Relaxed structures from a DFT study of these cases:
- the reaction Ru(tmm)(CO)3 → C7H5O3Ru* + H* (by C-H scission; Ru(tmm)(CO)3 = tricarbonyl(trimethylenemethane)ruthenium) at a full inhibitor layer of 3-hexyne (bound by hexyne → C6H9* + ½ H2; 3.4 per nm²) on bare W(110)
- tricarbonyl(trimethylenemethane)ruthenium adsorbed on a full inhibitor layer of 3-hexyne (bound by hexyne → C6H9* + ½ H2; 3.4 per nm²), less one molecule per cell, on bare W(110)
- the reaction Ru(tmm)(CO)3 → C7H5O3Ru* + H* (by C-H scission; Ru(tmm)(CO)3 = tricarbonyl(trimethylenemethane)ruthenium) at a full inhibitor layer of 3-hexyne (bound by hexyne → C6H9* + ½ H2; 3.4 per nm²), less one molecule per cell, on bare W(110)
- the reaction Ru(tmm)(CO)3 → Ru(tmm)(CO)2* + CO* (Ru(tmm)(CO)3 = tricarbonyl(trimethylenemethane)ruthenium) at a full inhibitor layer of 3-hexyne (bound by hexyne → C6H9* + ½ H2; 3.4 per nm²) on bare W(110)
- tricarbonyl(trimethylenemethane)ruthenium adsorbed on a full inhibitor layer of 3-hexyne (bound by hexyne → C6H9* + ½ H2; 3.4 per nm²) on bare W(110)

They can include metastable forms and reference structures, such as a clean host or a free molecule. Learned potentials proposed many of the starting structures, and made any amorphous part.

A slab (C31H42O3RuW84), relaxed in r2SCAN+rVV10 with the first 42 atoms held:
161
Lattice="12.9382 0 0 -5.9863 11.47 0 0 0 27.5" pbc="T T F"
W 3.862 0.273 6
W 11.586 0.819 6
W 6.373 1.365 6
W 1.159 1.912 6
W 8.883 2.458 6
W 3.669 3.004 6
W -1.545 3.55 6
W 6.179 4.096 6
W 0.965 4.643 6
W 8.69 5.189 6
W 3.476 5.735 6
W -1.738 6.281 6
W 5.986 6.827 6
W 0.772 7.374 6
W 8.497 7.92 6
W 3.283 8.466 6
W -1.931 9.012 6
W 5.793 9.558 6
W 0.579 10.104 6
W -4.635 10.651 6
W 3.09 11.197 6
W 0 0 8.235
W 7.724 0.546 8.235
W 2.51 1.092 8.235
W 10.235 1.639 8.235
W 5.021 2.185 8.235
W -0.193 2.731 8.235
W 7.531 3.277 8.235
W 2.317 3.823 8.235
W 10.042 4.37 8.235
W 4.828 4.916 8.235
W -0.386 5.462 8.235
W 7.338 6.008 8.235
W 2.124 6.554 8.235
W -3.09 7.101 8.235
W 4.635 7.647 8.235
W -0.579 8.193 8.235
W 7.145 8.739 8.235
W 1.931 9.285 8.235
W -3.283 9.832 8.235
W 4.441 10.378 8.235
W -0.772 10.924 8.235
W 6.371 1.377 10.44
W 3.668 3.021 10.445
W 3.859 0.28 10.471
W 11.564 0.801 10.488
W 1.159 1.911 10.485
W 8.883 2.441 10.456
W -1.541 3.559 10.479
W 6.172 4.089 10.485
W 0.969 4.652 10.497
W 8.694 5.191 10.498
W 3.474 5.736 10.464
W -1.736 6.286 10.452
W 5.99 6.823 10.499
W 0.773 7.366 10.484
W 8.505 7.912 10.454
W 3.307 8.467 10.511
W -1.942 8.998 10.467
W 5.813 9.559 10.481
W 0.569 10.115 10.453
W -4.632 10.638 10.451
W 3.079 11.186 10.472
W 7.715 0.519 12.612
W 2.515 1.073 12.638
W 9.994 4.345 12.624
W -0.574 8.247 12.607
W 7.132 8.735 12.642
W -3.238 9.841 12.615
W -0.768 10.898 12.625
W 0.042 0.055 12.7
W 10.2 1.674 12.655
W 4.985 2.128 12.675
W -0.223 2.748 12.671
W 7.533 3.266 12.659
W 2.311 3.811 12.662
W 4.822 4.913 12.668
W -0.467 5.467 12.703
W 7.332 5.968 12.687
W 2.177 6.573 12.748
W -3.098 7.068 12.742
W 4.666 7.661 12.714
W 1.884 9.266 12.75
W 4.449 10.379 12.774
C 1.246 5.242 14.133
C 9.374 0.43 14.229
C 5.764 3.432 14.153
C 0.594 3.981 14.211
C 6.537 4.622 14.219
C 6.245 10.176 14.164
C 2.717 10.647 14.171
C 5.532 8.947 14.289
C -1.45 7.2 14.447
C -3.565 8.533 14.543
H -0.773 8.131 14.576
H -2.995 9.536 14.604
C 5.173 2.342 14.913
C 6.775 11.294 14.926
C 1.813 6.265 14.978
H -0.932 6.376 14.957
C 2.049 9.64 14.956
C -2.736 7.471 15.136
H 8.426 8.638 15.072
H 11.967 0.45 15.316
H 5.897 1.658 15.348
H -0.108 2.307 15.341
H 3.235 3.192 15.311
H 7.306 6.248 15.339
H 1.105 7.023 15.313
H 10.444 1.893 15.385
H 2.684 8.857 15.36
H 0.302 10.822 15.42
H -4.068 10.951 15.443
H 8.01 2.468 15.531
C 0.273 3.316 15.541
C 7.109 5.179 15.505
C 9.686 1.113 15.555
H 8.099 4.732 15.633
H 3.641 5.346 15.641
H 4.705 7.456 15.589
C 5.375 8.318 15.668
C 3.948 2.508 15.778
H -1.67 4.174 15.843
H 3.453 1.543 15.916
H 6.352 7.895 15.93
C 0.912 10.022 15.859
C -5.015 11.223 15.905
H 1.212 3.172 16.085
C 2.785 5.877 16.059
H 0.251 9.178 16.057
H 10.14 0.381 16.23
C 8.48 1.76 16.219
C -3.149 6.719 16.274
H 1.113 0.733 16.366
C -0.729 4.071 16.393
H 7.735 1.02 16.507
H -2.614 5.806 16.493
H 8.739 6.686 16.506
H 3.139 6.755 16.602
H 3.967 9.677 16.639
H -0.363 5.064 16.658
H 5.317 5.44 16.722
H -5.203 10.513 16.717
H 4.187 2.897 16.776
C 6.307 4.994 16.785
H 2.314 5.224 16.805
C 4.941 9.224 16.816
H 1.268 10.369 16.839
H 6.191 3.932 17.008
H 5.666 10.021 16.982
H 8.787 2.304 17.115
Ru -2.305 8.529 17.23
H -0.934 3.535 17.323
H 6.835 5.459 17.621
H 4.883 8.64 17.737
C -0.717 7.65 17.751
C -1.69 10.229 17.77
C -4.014 8.735 18.023
O -1.33 11.293 18.028
O 0.161 7.092 18.261
O 7.97 8.683 18.677

A slab (C31H42O3RuW84), relaxed in r2SCAN+rVV10 with the first 42 atoms held:
161
Lattice="12.9382 0 0 -5.9863 11.47 0 0 0 27.5" pbc="T T F"
W 3.862 0.273 6
W 11.586 0.819 6
W 6.373 1.365 6
W 1.159 1.912 6
W 8.883 2.458 6
W 3.669 3.004 6
W -1.545 3.55 6
W 6.179 4.096 6
W 0.965 4.643 6
W 8.69 5.189 6
W 3.476 5.735 6
W -1.738 6.281 6
W 5.986 6.827 6
W 0.772 7.374 6
W 8.497 7.92 6
W 3.283 8.466 6
W -1.931 9.012 6
W 5.793 9.558 6
W 0.579 10.104 6
W -4.635 10.651 6
W 3.09 11.197 6
W 0 0 8.235
W 7.724 0.546 8.235
W 2.51 1.092 8.235
W 10.235 1.639 8.235
W 5.021 2.185 8.235
W -0.193 2.731 8.235
W 7.531 3.277 8.235
W 2.317 3.823 8.235
W 10.042 4.37 8.235
W 4.828 4.916 8.235
W -0.386 5.462 8.235
W 7.338 6.008 8.235
W 2.124 6.554 8.235
W -3.09 7.101 8.235
W 4.635 7.647 8.235
W -0.579 8.193 8.235
W 7.145 8.739 8.235
W 1.931 9.285 8.235
W -3.283 9.832 8.235
W 4.441 10.378 8.235
W -0.772 10.924 8.235
W 6.371 1.377 10.44
W 3.668 3.021 10.445
W 3.86 0.28 10.47
W 11.564 0.801 10.489
W 1.159 1.911 10.485
W 8.883 2.441 10.456
W -1.541 3.559 10.48
W 6.172 4.089 10.485
W 0.969 4.652 10.497
W 8.694 5.191 10.498
W 3.474 5.736 10.464
W -1.736 6.286 10.452
W 5.991 6.823 10.499
W 0.773 7.366 10.484
W 8.505 7.912 10.453
W 3.307 8.467 10.511
W -1.942 8.998 10.467
W 5.813 9.559 10.481
W 0.569 10.115 10.453
W -4.633 10.638 10.451
W 3.079 11.186 10.472
W 7.715 0.519 12.612
W 2.515 1.074 12.638
W 9.994 4.345 12.624
W -0.575 8.247 12.607
W 7.132 8.735 12.643
W -3.238 9.842 12.614
W -0.768 10.898 12.624
W 0.042 0.055 12.7
W 10.2 1.674 12.655
W 4.985 2.128 12.675
W -0.223 2.748 12.671
W 7.534 3.265 12.66
W 2.311 3.811 12.662
W 4.823 4.913 12.668
W -0.467 5.467 12.703
W 7.332 5.968 12.687
W 2.177 6.573 12.748
W -3.098 7.068 12.742
W 4.667 7.661 12.715
W 1.884 9.265 12.749
W 4.449 10.378 12.774
C 1.247 5.242 14.134
C 9.375 0.429 14.229
C 5.764 3.431 14.152
C 0.593 3.981 14.211
C 6.538 4.621 14.221
C 6.244 10.176 14.163
C 2.717 10.646 14.17
C 5.533 8.946 14.291
C -1.45 7.204 14.449
C -3.567 8.537 14.54
H -0.774 8.135 14.576
H -2.997 9.539 14.601
C 5.173 2.341 14.912
C 6.776 11.292 14.927
C 1.813 6.266 14.978
H -0.932 6.381 14.961
C 2.051 9.638 14.955
C -2.737 7.475 15.135
H 8.425 8.642 15.071
H 11.968 0.45 15.316
H 5.897 1.658 15.347
H -0.108 2.307 15.341
H 3.236 3.193 15.313
H 1.105 7.022 15.314
H 10.447 1.886 15.393
H 7.289 6.248 15.352
H 2.688 8.856 15.357
H 0.301 10.814 15.422
H -4.066 10.956 15.445
H 8.017 2.473 15.532
C 0.271 3.317 15.541
C 7.105 5.176 15.51
C 9.685 1.108 15.558
H 8.1 4.739 15.633
H 3.645 5.35 15.636
H 4.73 7.446 15.599
C 5.387 8.318 15.673
C 3.948 2.507 15.777
H -1.672 4.174 15.839
H 3.451 1.542 15.913
H 6.372 7.913 15.934
C 0.916 10.018 15.861
C -5.015 11.218 15.908
H 1.21 3.174 16.087
C 2.789 5.88 16.056
H 0.26 9.171 16.062
H 10.133 0.372 16.233
C 8.48 1.759 16.219
C -3.152 6.724 16.273
H 1.106 0.725 16.377
C -0.733 4.071 16.391
H 7.729 1.022 16.5
H -2.621 5.809 16.491
H 8.735 6.694 16.504
H 3.143 6.76 16.597
H -0.367 5.064 16.658
H 5.312 5.404 16.732
H 3.958 9.652 16.651
H -5.2 10.5 16.713
H 4.188 2.893 16.776
C 6.309 4.972 16.79
H 2.322 5.227 16.804
C 4.944 9.222 16.82
H 1.273 10.369 16.839
H 6.208 3.908 17.008
H 5.651 10.036 16.974
H 8.784 2.298 17.119
Ru -2.305 8.532 17.232
H -0.94 3.534 17.32
H 6.831 5.44 17.628
C -0.719 7.647 17.748
H 4.908 8.642 17.745
C -1.681 10.228 17.772
C -4.008 8.736 18.039
O -1.313 11.29 18.031
O 0.162 7.086 18.25
O 7.977 8.689 18.692

A slab (C31H42O3RuW84), relaxed in r2SCAN+rVV10 with the first 42 atoms held:
161
Lattice="12.9382 0 0 -5.9863 11.47 0 0 0 27.5" pbc="T T F"
W 3.862 0.273 6
W 11.586 0.819 6
W 6.373 1.365 6
W 1.159 1.912 6
W 8.883 2.458 6
W 3.669 3.004 6
W -1.545 3.55 6
W 6.179 4.096 6
W 0.965 4.643 6
W 8.69 5.189 6
W 3.476 5.735 6
W -1.738 6.281 6
W 5.986 6.827 6
W 0.772 7.374 6
W 8.497 7.92 6
W 3.283 8.466 6
W -1.931 9.012 6
W 5.793 9.558 6
W 0.579 10.104 6
W -4.635 10.651 6
W 3.09 11.197 6
W 0 0 8.235
W 7.724 0.546 8.235
W 2.51 1.092 8.235
W 10.235 1.639 8.235
W 5.021 2.185 8.235
W -0.193 2.731 8.235
W 7.531 3.277 8.235
W 2.317 3.823 8.235
W 10.042 4.37 8.235
W 4.828 4.916 8.235
W -0.386 5.462 8.235
W 7.338 6.008 8.235
W 2.124 6.554 8.235
W -3.09 7.101 8.235
W 4.635 7.647 8.235
W -0.579 8.193 8.235
W 7.145 8.739 8.235
W 1.931 9.285 8.235
W -3.283 9.832 8.235
W 4.441 10.378 8.235
W -0.772 10.924 8.235
W 6.378 1.378 10.439
W 3.667 3.019 10.44
W 8.503 7.909 10.45
W 0.576 10.123 10.444
W 3.859 0.28 10.465
W 11.565 0.798 10.483
W 1.157 1.909 10.486
W 8.884 2.442 10.453
W -1.533 3.565 10.497
W 6.171 4.091 10.48
W 0.97 4.646 10.498
W 8.685 5.194 10.493
W 3.471 5.734 10.464
W -1.729 6.282 10.485
W 5.984 6.821 10.493
W 0.78 7.349 10.488
W 3.307 8.467 10.507
W -1.948 9.006 10.456
W 5.814 9.557 10.48
W -4.631 10.64 10.451
W 3.084 11.186 10.473
W 7.724 0.517 12.613
W 2.52 1.073 12.637
W 9.986 4.307 12.648
W -0.542 8.305 12.564
W 7.128 8.726 12.631
W -3.23 9.852 12.621
W -0.762 10.913 12.627
W 0.054 0.036 12.702
W 10.21 1.657 12.66
W 4.98 2.134 12.655
W -0.201 2.72 12.661
W 7.542 3.272 12.659
W 2.287 3.83 12.652
W 4.825 4.913 12.653
W 7.315 5.97 12.684
W -3.132 7.114 12.718
W 4.663 7.662 12.715
W 1.909 9.273 12.748
W 2.162 6.576 12.751
W 4.459 10.376 12.772
W -0.61 5.527 12.935
C 5.758 3.422 14.138
H -1.849 4.802 14.072
C 9.39 0.427 14.235
C 0.626 3.988 14.195
C 6.516 4.62 14.227
C 1.286 5.242 14.159
C -1.357 7.083 14.172
C 6.256 10.157 14.159
C 2.724 10.652 14.178
C 5.54 8.931 14.293
H -0.687 8.042 14.408
C -3.398 8.494 14.623
H -2.844 9.492 14.637
C 5.144 2.34 14.893
C 6.804 11.255 14.935
C 1.826 6.273 15.001
C -2.555 7.312 15.003
C 2.081 9.626 14.957
H -4.362 8.539 15.128
H 12.01 0.42 15.34
H 5.849 1.642 15.339
H -0.122 2.277 15.253
H 3.263 3.299 15.278
H 2.734 8.853 15.348
H 10.441 1.901 15.4
H 7.229 6.209 15.438
H 1.081 6.985 15.354
H 0.303 10.749 15.43
H -4.028 10.947 15.399
H 7.996 2.43 15.545
C 0.333 3.249 15.493
C 7.06 5.131 15.547
C 9.697 1.107 15.564
H 3.713 5.44 15.611
H 4.799 7.42 15.625
C 3.906 2.54 15.73
H 8.054 4.69 15.651
C 5.43 8.311 15.682
H 3.339 1.607 15.801
H 1.303 2.997 15.932
H 6.431 7.938 15.93
C 0.931 9.958 15.86
C -4.979 11.124 15.902
H 0.289 9.092 16.024
C 2.843 5.927 16.053
C -3.008 6.514 16.115
H 10.163 0.377 16.234
C 8.476 1.724 16.228
H -1.572 3.978 16.175
H 8.873 6.387 16.248
H -2.418 5.645 16.358
H 1.115 0.582 16.469
H 7.743 0.966 16.501
C -0.533 3.976 16.504
H -0.21 5.011 16.638
H 3.169 6.817 16.595
H -5.12 10.316 16.632
H 3.989 9.632 16.66
H 4.134 2.859 16.755
C 6.272 4.864 16.82
H 2.421 5.243 16.801
H 5.277 5.303 16.798
C 4.978 9.21 16.829
H 1.269 10.294 16.85
H 6.17 3.791 16.99
Ru -2.432 8.41 16.985
H 5.676 10.032 16.982
H 8.765 2.264 17.133
C -1.874 10.204 17.352
H -0.486 3.475 17.473
O -1.542 11.279 17.593
H 6.808 5.291 17.671
C -0.906 7.707 17.783
H 4.944 8.629 17.753
C -3.847 8.295 18.26
O -0.006 7.262 18.357
O 8.373 8.117 19.143

A slab (C31H42O3RuW84), relaxed in r2SCAN+rVV10 with the first 42 atoms held:
161
Lattice="12.9382 0 0 -5.9863 11.47 0 0 0 27.5" pbc="T T F"
W 3.862 0.273 6
W 11.586 0.819 6
W 6.373 1.365 6
W 1.159 1.912 6
W 8.883 2.458 6
W 3.669 3.004 6
W -1.545 3.55 6
W 6.179 4.096 6
W 0.965 4.643 6
W 8.69 5.189 6
W 3.476 5.735 6
W -1.738 6.281 6
W 5.986 6.827 6
W 0.772 7.374 6
W 8.497 7.92 6
W 3.283 8.466 6
W -1.931 9.012 6
W 5.793 9.558 6
W 0.579 10.104 6
W -4.635 10.651 6
W 3.09 11.197 6
W 0 0 8.235
W 7.724 0.546 8.235
W 2.51 1.092 8.235
W 10.235 1.639 8.235
W 5.021 2.185 8.235
W -0.193 2.731 8.235
W 7.531 3.277 8.235
W 2.317 3.823 8.235
W 10.042 4.37 8.235
W 4.828 4.916 8.235
W -0.386 5.462 8.235
W 7.338 6.008 8.235
W 2.124 6.554 8.235
W -3.09 7.101 8.235
W 4.635 7.647 8.235
W -0.579 8.193 8.235
W 7.145 8.739 8.235
W 1.931 9.285 8.235
W -3.283 9.832 8.235
W 4.441 10.378 8.235
W -0.772 10.924 8.235
W 6.38 1.382 10.44
W 3.668 3.016 10.441
W 8.501 7.906 10.449
W 0.578 10.125 10.444
W 3.86 0.279 10.465
W 11.561 0.799 10.482
W 1.156 1.909 10.483
W 8.881 2.445 10.461
W -1.535 3.563 10.495
W 6.172 4.092 10.484
W 0.971 4.644 10.493
W 8.683 5.192 10.495
W 3.468 5.735 10.459
W -1.728 6.279 10.476
W 5.982 6.823 10.496
W 0.781 7.351 10.486
W 3.307 8.47 10.509
W -1.948 9.004 10.455
W 5.813 9.558 10.483
W -4.629 10.637 10.453
W 3.083 11.188 10.476
W 7.722 0.526 12.625
W 2.523 1.072 12.639
W 2.286 3.825 12.65
W 9.986 4.304 12.646
W 4.813 4.919 12.642
W -0.537 8.302 12.557
W 7.13 8.721 12.641
W -3.226 9.848 12.616
W -0.762 10.911 12.623
W 0.067 0.039 12.684
W 10.204 1.654 12.67
W 4.971 2.135 12.659
W -0.201 2.719 12.653
W 7.53 3.283 12.684
W 7.31 5.97 12.699
W -3.126 7.102 12.7
W 4.664 7.672 12.722
W 1.911 9.275 12.746
W 2.163 6.577 12.75
W 4.457 10.383 12.783
W -0.586 5.514 12.91
H -1.802 4.761 14.049
C 5.774 3.423 14.12
C -1.344 7.056 14.147
C 0.629 3.987 14.2
C 1.319 5.224 14.164
C 6.261 10.191 14.153
C 2.678 10.657 14.197
C 9.39 0.407 14.257
C 6.442 4.679 14.251
C 5.547 8.965 14.304
H -0.695 8.013 14.406
C -3.411 8.44 14.608
H -2.864 9.432 14.654
C 5.122 2.377 14.896
C 6.872 11.268 14.912
C 1.841 6.275 14.995
C -2.562 7.242 14.953
C 2.026 9.612 14.957
H -4.388 8.462 15.093
H 12.135 0.51 15.289
H 5.81 1.647 15.316
H -0.636 2.628 15.262
H 3.235 3.33 15.339
H 10.064 2.113 15.37
H 1.078 6.959 15.364
H 2.689 8.861 15.375
H 0.196 10.681 15.395
H -3.96 10.96 15.393
C 0.208 3.298 15.491
C 9.724 1.087 15.577
H 3.781 5.537 15.569
H 7.068 6.201 15.623
C 6.616 5.208 15.664
H 4.818 7.504 15.693
C 5.436 8.402 15.713
H 1.022 2.636 15.798
C 3.953 2.652 15.808
C 0.817 9.878 15.813
H 8.754 6.179 15.886
C -3.121 6.325 15.916
H 0.187 8.991 15.902
C -4.925 11.08 15.888
H 10.569 0.568 16.035
C 2.899 5.986 16.025
H 6.439 8.055 15.99
H 7.652 1.444 16.104
H 3.438 1.719 16.051
H 8.319 3.942 16.089
H -2.565 5.419 16.116
H 5.622 5.372 16.089
H -0.654 5.143 16.234
H 1.142 0.49 16.53
H 3.191 6.898 16.547
H -5.064 10.215 16.55
C 8.58 1.122 16.579
C -0.182 4.243 16.625
C 7.399 4.276 16.574
H 3.986 9.784 16.584
H 4.269 3.106 16.757
H 6.805 3.394 16.811
H 2.537 5.292 16.792
C 4.958 9.35 16.81
H 1.084 10.165 16.837
H 8.419 0.136 17.008
Ru -2.612 8.146 16.979
H 5.666 10.164 16.961
H 0.69 4.562 17.192
H -0.872 3.761 17.32
H 8.806 1.813 17.392
C -2.066 9.932 17.397
H 7.661 4.774 17.51
O -1.749 11.013 17.634
C -1.108 7.459 17.832
H 4.877 8.804 17.752
C -4.056 7.927 18.214
O -0.212 7.06 18.441
O 8.128 7.687 19.05

A slab (C24H36W84), relaxed in r2SCAN+rVV10 with the first 42 atoms held:
144
Lattice="12.9382 0 0 -5.9863 11.47 0 0 0 25" pbc="T T F"
W 3.862 0.273 6
W 11.586 0.819 6
W 6.373 1.365 6
W 1.159 1.912 6
W 8.883 2.458 6
W 3.669 3.004 6
W -1.545 3.55 6
W 6.179 4.096 6
W 0.965 4.643 6
W 8.69 5.189 6
W 3.476 5.735 6
W -1.738 6.281 6
W 5.986 6.827 6
W 0.772 7.374 6
W 8.497 7.92 6
W 3.283 8.466 6
W -1.931 9.012 6
W 5.793 9.558 6
W 0.579 10.104 6
W -4.635 10.651 6
W 3.09 11.197 6
W 0 0 8.235
W 7.724 0.546 8.235
W 2.51 1.092 8.235
W 10.235 1.639 8.235
W 5.021 2.185 8.235
W -0.193 2.731 8.235
W 7.531 3.277 8.235
W 2.317 3.823 8.235
W 10.042 4.37 8.235
W 4.828 4.916 8.235
W -0.386 5.462 8.235
W 7.338 6.008 8.235
W 2.124 6.554 8.235
W -3.09 7.101 8.235
W 4.635 7.647 8.235
W -0.579 8.193 8.235
W 7.145 8.739 8.235
W 1.931 9.285 8.235
W -3.283 9.832 8.235
W 4.441 10.378 8.235
W -0.772 10.924 8.235
W 6.371 1.38 10.442
W 8.509 7.903 10.443
W 3.865 0.289 10.475
W 11.562 0.802 10.49
W 1.16 1.912 10.487
W 8.888 2.44 10.463
W 3.669 3.021 10.453
W -1.539 3.555 10.481
W 6.173 4.09 10.489
W 0.973 4.653 10.492
W 8.686 5.172 10.477
W 3.469 5.739 10.465
W -1.743 6.282 10.45
W 5.988 6.823 10.495
W 0.762 7.378 10.488
W 3.306 8.469 10.508
W -1.932 9.012 10.469
W 5.805 9.562 10.474
W 0.57 10.119 10.458
W -4.63 10.634 10.46
W 3.078 11.187 10.478
W 7.718 0.53 12.627
W 2.521 1.081 12.634
W 10.027 4.38 12.618
W -3.079 7.083 12.592
W -0.589 8.195 12.63
W 7.146 8.726 12.636
W -3.281 9.832 12.603
W -0.769 10.899 12.614
W 0.062 0.037 12.709
W 10.201 1.67 12.672
W 4.999 2.141 12.699
W -0.211 2.74 12.676
W 7.543 3.278 12.666
W 2.314 3.81 12.674
W 4.831 4.925 12.665
W -0.426 5.479 12.682
W 7.365 5.989 12.683
W 4.664 7.663 12.706
W 1.875 9.266 12.732
W 2.178 6.569 12.758
W 4.457 10.381 12.78
C 5.818 3.473 14.144
C 9.39 0.372 14.245
C 0.57 4.002 14.221
C 6.553 4.693 14.222
C 1.247 5.252 14.153
C 6.264 10.158 14.157
C 2.639 10.642 14.184
C 5.534 8.939 14.276
C 5.233 2.396 14.929
C 1.953 9.607 14.936
C 6.998 11.144 14.926
C 1.85 6.258 14.997
H -4.149 9.961 15.21
H 5.967 1.704 15.336
H 1.145 7.013 15.338
H 0.139 10.731 15.299
H 12.375 0.411 15.444
H 10.101 2.058 15.369
H -0.359 2.465 15.399
H 3.278 3.187 15.395
H 7.534 6.214 15.375
H 2.592 8.858 15.396
C 9.773 1.025 15.564
C 0.15 3.423 15.566
C 6.968 5.287 15.558
H 3.728 5.385 15.642
H 4.701 7.479 15.604
C 5.379 8.334 15.662
H 0.025 9.024 15.733
C 0.696 9.889 15.731
C -4.726 10.738 15.728
H 8.667 3.98 15.817
H -1.656 4.594 15.765
H 1.925 0.12 15.894
C 4.077 2.615 15.872
H 6.357 7.92 15.928
H 10.645 0.503 15.964
H 1.052 3.183 16.14
H 6.066 5.581 16.104
C 2.841 5.863 16.064
H 7.731 1.383 16.193
H 3.661 1.651 16.178
C 7.812 4.342 16.397
C -0.765 4.352 16.352
H 3.998 9.779 16.531
C 8.672 1.024 16.613
H -0.264 5.294 16.584
H 3.156 6.737 16.637
H 7.224 3.479 16.708
H -4.999 10.331 16.712
H 4.377 3.153 16.783
H 2.399 5.158 16.781
C 4.937 9.283 16.771
H 0.91 10.139 16.778
H 5.689 10.052 16.95
H 8.507 0.017 16.994
H -1.081 3.888 17.287
H 8.189 4.844 17.291
H 8.94 1.669 17.452
H 4.798 8.728 17.702
